Relaxed structures: F-43m ZnS(110) on Fd-3m C(110)

4 cells of ZnS(110) on 9 of C(110), with [1-10] along [1-1-4]; the film is strained by −0.6% and −0.6% in the plane and +0.6% along its normal. The learned potential PET-MAD placed the film on the substrate, for up to three pairs of terminations. DFT then relaxed up to 6 Å on each side of the interface, with the rest of the substrate held and the rest of the film rigid, and the same atoms of each slab alone.

The strained slab of F-43m ZnS(110) alone (40 S and 40 Zn atoms), relaxed in r2SCAN+rVV10:
80
Lattice="2.5165 7.1176 0 -10.0658 3.5588 0 0 0 30.72" pbc="T T F"
S -0.568 3.163 6.641
S -5.599 4.942 6.641
S 0.689 6.722 6.642
S -4.343 8.5 6.643
Zn -2.196 1.737 7.213
Zn -7.227 3.516 7.212
Zn -0.937 5.296 7.212
Zn -5.969 7.073 7.214
Zn 0.587 2.758 8.595
Zn -4.448 4.536 8.597
Zn 1.843 6.316 8.596
Zn -3.191 8.093 8.597
S -3.805 2.305 8.707
S -8.837 4.086 8.705
S -2.546 5.862 8.707
S -7.577 7.645 8.706
Zn -2.542 1.858 10.616
S -0.638 3.187 10.569
Zn -7.576 3.638 10.615
S -5.672 4.967 10.57
Zn -1.284 5.415 10.616
S 0.619 6.745 10.57
Zn -6.318 7.196 10.615
S -4.414 8.526 10.57
S -3.805 2.299 12.496
Zn 0.588 2.747 12.498
S -8.838 4.078 12.496
Zn -4.444 4.526 12.498
S -2.547 5.857 12.496
Zn 1.847 6.306 12.498
S -7.58 7.637 12.496
Zn -3.186 8.085 12.498
Zn -2.557 1.857 14.407
S -0.66 3.188 14.406
Zn -7.59 3.636 14.407
S -5.693 4.968 14.406
Zn -1.299 5.416 14.407
S 0.599 6.747 14.406
Zn -6.332 7.195 14.407
S -4.434 8.526 14.406
S -3.805 2.299 16.315
Zn 0.588 2.747 16.316
S -8.838 4.078 16.315
Zn -4.444 4.526 16.316
S -2.547 5.857 16.315
Zn 1.847 6.306 16.316
S -7.58 7.637 16.315
Zn -3.186 8.085 16.316
Zn -2.557 1.857 18.226
S -0.66 3.188 18.225
Zn -7.59 3.636 18.226
S -5.693 4.968 18.225
Zn -1.299 5.416 18.226
S 0.599 6.747 18.225
Zn -6.332 7.195 18.226
S -4.434 8.526 18.225
Zn 0.599 2.749 20.106
Zn -4.434 4.528 20.106
Zn 1.858 6.307 20.106
Zn -3.175 8.087 20.106
S -3.787 2.298 20.154
S -8.82 4.077 20.154
S -2.529 5.856 20.154
S -7.562 7.636 20.154
S -0.661 3.197 22.017
S -5.694 4.976 22.017
S 0.597 6.755 22.017
S -4.436 8.535 22.017
Zn -2.564 1.868 22.126
Zn -7.597 3.647 22.126
Zn -1.306 5.426 22.126
Zn -6.339 7.206 22.126
Zn -4.086 4.407 23.508
Zn -9.119 6.186 23.508
Zn -2.828 7.966 23.508
Zn -7.861 9.745 23.508
S -3.715 2.274 24.079
S -8.748 4.053 24.079
S -2.457 5.832 24.079
S -7.49 7.612 24.079
